Relaxed structures: amorphous SiO2/HfO2 with an oxide layer of 75% Ra and 25% Nd

Each slab has the added oxide between SiO2 below and HfO2 above. Learned potentials melted, quenched and relaxed it. DFT then relaxed only its middle, for up to 12 steps.

A slab (Hf24Nd2O105Ra6Si24), relaxed in r2SCAN:
161
Lattice="10.5 0 0 0 10.5 0 0 0 30" pbc="T T F"
O 7.371 4.934 5.324
O 4.651 5.591 5.296
O 2.756 3.813 5.532
O 6.246 7.569 5.511
O 1.428 1.684 5.571
O 9.384 2.866 5.566
O 9.777 0.232 5.836
Si 6.162 5.963 5.813
O 4.251 1.66 5.998
Si 10.389 1.69 6.14
Si 3.29 5.213 6.115
O 2.093 6.323 6.127
O 6.211 10.37 6.137
Si 2.782 2.344 6.22
O 6.855 2.518 6.176
Si 8.045 3.649 6.152
O 8.3 8.687 6.284
O 0.492 8.458 6.474
Si 6.706 8.83 6.457
Si 5.757 1.38 6.611
Si 9.676 9.382 6.72
Si 1.117 7.121 7.166
O 6.214 5.723 7.419
O 8.59 4.231 7.592
O 3.717 4.89 7.645
O 10.267 6.33 7.652
O 10.495 1.789 7.771
O 2.528 2.356 7.839
O 6.161 8.542 7.954
O 5.701 1.542 8.224
O 9.468 9.701 8.29
Si 9.78 4.975 8.418
O 2.06 7.514 8.437
O 0.676 4.146 8.456
Si 5.046 5.304 8.451
Si 1.121 2.605 8.613
O 3.938 9.419 9.014
O 5.604 4.051 9.233
O 4.745 6.771 9.169
Si 5.185 8.356 9.2
O 1.271 9.899 9.396
Si 5.433 2.457 9.534
Si 10.184 9.925 9.705
O 9.084 5.199 9.852
Si 2.176 6.87 9.972
O 3.949 2.23 10.052
Si 2.724 9.603 10.074
O 1.371 2.23 10.166
O 9.535 0.704 10.447
O 2.979 5.504 10.404
O 0.682 6.699 10.565
O 5.795 8.688 10.665
O 6.452 2.262 10.771
O 2.699 8.16 10.854
Si 2.748 1.842 11.043
O 7.009 6.516 10.955
O 9.852 8.902 11.023
O 2.884 0.217 11.204
Si 8.263 5.563 11.189
Si 3.866 5.367 11.808
Si 10.409 7.492 11.779
Si 6.086 7.562 11.818
O 7.795 4.2 11.922
O 5.048 4.262 11.87
Si 9.206 0.242 12
Si 6.404 3.299 12.037
O 4.64 6.794 12.032
O 9.272 6.382 12.172
O 2.696 2.542 12.438
O 7.789 10.415 12.502
O 10.194 0.911 13.036
Ra 0.389 3.49 13.03
O 2.81 5.352 13.015
O 0.679 7.876 13.093
O 6.559 7.95 13.274
O 6.331 2.645 13.459
Nd 2.918 7.687 13.651
O 4.271 9.497 14.335
Ra 4.077 3.516 14.638
Ra 7.863 1.167 14.86
Hf 5.728 8.467 15.112
O 4.652 6.744 15.161
O 1.404 2.697 15.306
O 2.081 7.625 15.8
O 7.309 9.298 15.928
O 9.207 3.694 16.121
Ra 2.383 10.426 16.052
Ra 10.161 6.614 16.309
O 6.214 3.565 16.773
O 3.464 4.755 16.872
Hf 0.454 2.975 16.975
Hf 3.558 6.805 16.95
O 4.493 8.701 17.072
Hf 7.997 3.782 17.779
O 1.492 1.566 17.899
O 0.882 4.639 17.88
O 8.344 5.718 17.943
O 9.207 1.98 18.122
Hf 4.898 4.197 18.14
O 5.246 6.147 18.224
O 5.717 0.727 18.434
Ra 8.309 9.736 18.392
O 2.342 6.662 18.597
O 2.563 9.975 18.802
Hf 4.604 9.588 18.922
O 9.991 7.718 18.96
O 3.512 3.086 19.237
O 6.427 3.477 19.337
O 6.317 8.556 19.351
Hf 2.082 4.801 19.578
O 8.988 3.991 19.696
Hf 2.241 1.395 19.755
Hf 9.172 6.062 19.78
Hf 5.874 1.77 20.105
O 0.97 3.051 20.121
Hf 5.518 6.903 20.119
Nd 1.629 8.211 20.125
Hf 9.625 2.186 20.162
O 3.982 8.239 20.283
O 0.475 0.512 20.515
O 4.11 0.662 20.541
O 7.664 0.994 20.508
O 3.935 5.487 20.522
O 0.609 5.794 20.583
O 7.378 6.082 20.611
O 2.26 1.833 22.227
O 5.754 1.831 22.221
O 9.263 1.834 22.219
O 2.26 7.081 22.223
O 5.757 7.082 22.223
O 9.261 7.085 22.221
O 2.258 4.559 22.417
O 5.755 4.56 22.412
O 9.257 4.562 22.414
O 2.26 9.808 22.415
O 5.756 9.81 22.419
O 9.26 9.814 22.415
Hf 0.511 0.43 22.708
Hf 4.007 0.428 22.712
Hf 7.508 0.427 22.706
Hf 0.507 5.679 22.706
Hf 4.006 5.68 22.708
Hf 7.506 5.679 22.706
Hf 2.257 3.095 23.808
Hf 5.756 3.094 23.802
Hf 9.257 3.093 23.801
Hf 2.258 8.344 23.806
Hf 5.757 8.343 23.807
Hf 9.259 8.346 23.803
O 0.508 1.804 24.178
O 4.009 1.805 24.181
O 7.508 1.804 24.172
O 0.505 4.245 24.232
O 4.007 4.247 24.234
O 7.504 4.244 24.228
O 0.508 7.056 24.175
O 4.007 7.054 24.178
O 7.509 7.055 24.175
O 0.508 9.497 24.233
O 4.006 9.495 24.239
O 7.508 9.495 24.232

A slab (Hf24Nd2O105Ra6Si24), relaxed in r2SCAN:
161
Lattice="10.5 0 0 0 10.5 0 0 0 30" pbc="T T F"
O 0.847 8.879 5.224
O 0.932 1.259 5.44
O 0.265 6.257 5.551
O 2.784 7.264 5.567
Si 1.23 7.497 5.995
O 1.045 3.868 6.145
Si 0.783 10.255 6.075
O 8.918 4.305 6.213
O 5.348 8.243 6.177
O 4.71 5.647 6.304
Si 4.135 7.156 6.423
Si 10.377 4.962 6.458
Si 1.398 2.364 6.569
O 9.794 10.191 6.672
O 8.168 1.87 6.795
O 2.973 2.084 6.87
O 4.761 0.127 6.961
O 6.418 3.913 6.991
O 2.071 10.156 7.094
Si 7.937 3.423 7.168
Si 5.804 9.42 7.245
O 7.31 9.97 7.176
Si 8.584 0.428 7.419
Si 3.33 0.616 7.5
Si 5.347 4.935 7.62
O 1.03 7.616 7.624
O 0.608 2.029 7.95
O 10.328 5.417 8.02
O 3.703 7.353 7.982
O 4.253 4.157 8.529
O 5.888 6.121 8.642
O 8.192 3.64 8.742
O 5.713 8.797 8.748
Si 0.256 6.779 8.789
O 9.165 0.664 8.941
Si 4.938 7.411 9.039
O 3.46 0.611 9.107
Si 10.493 1.533 9.353
O 1.864 5.68 9.481
Si 3.053 4.548 9.722
O 9.809 7.488 9.816
O 2.591 2.991 9.982
O 0.814 0.453 10.171
O 10.148 2.826 10.24
Si 8.758 3.664 10.248
Si 3.607 1.733 10.331
O 4.445 7.479 10.538
O 5.13 1.933 10.634
O 9.048 5.177 10.656
O 2.296 9.007 10.9
O 3.848 4.881 11.154
Si 9.32 6.664 11.189
Ra 6.602 0.065 11.303
O 7.833 2.974 11.389
Si 1.699 10.436 11.4
O 2.897 0.984 11.637
Si 3.357 8.049 11.599
O 7.937 7.3 11.769
O 10.422 6.769 12.285
O 9.122 1.024 12.384
O 2.637 6.829 12.368
Si 3.589 5.505 12.634
O 4.33 8.796 12.68
O 0.86 10.179 12.749
Si 8.396 2.445 12.872
O 4.929 6.229 13.337
O 8.939 9.15 13.277
Si 8.132 7.742 13.355
Si 9.896 10.476 13.399
O 9.46 3.449 13.524
O 2.834 4.614 13.723
Nd 0.42 5.113 13.702
O 6.615 8.294 13.73
O 7.178 2.025 13.835
Si 5.051 7.822 13.833
O 8.651 6.711 14.442
O 9.939 0.457 14.892
O 4.408 8.126 15.231
Ra 5.53 3.279 15.434
O 0.247 5.12 15.884
Ra 7.495 10.059 15.868
Ra 9.567 2.687 16.319
Ra 3.036 6.214 16.455
Ra 3.227 10.277 16.586
Nd 8.711 6.267 16.804
O 5.87 1.204 17.011
O 7.067 4.659 16.997
O 1.21 1.387 17.137
O 7.123 7.908 17.072
O 1.78 8.261 17.3
O 7.597 10.041 18.748
O 7.592 2.727 18.828
O 5.03 3.129 18.803
O 5.112 6.355 18.793
O 5.058 9.647 18.813
O 2.337 6.077 18.923
O 10.303 6.401 18.881
Hf 6.517 8.089 18.946
O 10.359 9.805 18.948
Hf 6.294 1.129 18.975
Hf 0.97 1.151 19.016
O 10.275 3.032 18.97
Hf 6.552 4.587 19.023
O 7.688 6.312 18.96
Hf 1.109 8.071 19.118
O 2.48 10.421 19.35
O 2.273 2.73 19.453
Hf 1.191 4.526 19.553
Hf 3.841 6.355 20.412
O 2.664 8.072 20.45
Hf 8.949 9.909 20.43
Hf 8.883 2.777 20.484
Hf 3.946 3.059 20.489
Hf 9.014 6.42 20.507
O 7.861 8.183 20.538
Hf 3.936 9.689 20.472
O 7.899 4.556 20.618
O 4.885 1.143 20.73
O 7.752 1.09 20.73
O 10.355 1.152 20.897
O 2.681 4.673 20.923
O 5.219 4.676 20.889
O 5.172 8.04 20.913
O 10.401 4.721 21.005
O 10.371 8.083 20.95
O 3.988 2.885 22.596
O 9.235 2.883 22.592
O 3.983 6.377 22.598
O 9.232 6.377 22.599
O 3.986 9.876 22.599
O 9.234 9.874 22.597
O 1.26 2.879 22.792
O 6.512 2.878 22.788
O 1.258 6.378 22.801
O 6.509 6.377 22.795
O 1.26 9.876 22.795
O 6.51 9.877 22.792
Hf 0.148 1.128 23.079
Hf 5.398 1.128 23.081
Hf 0.145 4.628 23.084
Hf 5.394 4.627 23.08
Hf 0.145 8.127 23.088
Hf 5.395 8.125 23.082
Hf 2.732 2.878 24.18
Hf 7.982 2.878 24.176
Hf 2.731 6.376 24.184
Hf 7.98 6.376 24.183
Hf 2.731 9.876 24.183
Hf 7.98 9.876 24.18
O 9.274 1.13 24.546
O 1.585 1.129 24.606
O 4.026 1.13 24.551
O 6.835 1.129 24.605
O 1.583 4.626 24.611
O 4.023 4.627 24.554
O 6.833 4.626 24.605
O 9.274 4.626 24.556
O 1.583 8.13 24.615
O 4.023 8.127 24.552
O 6.832 8.128 24.608
O 9.273 8.127 24.558
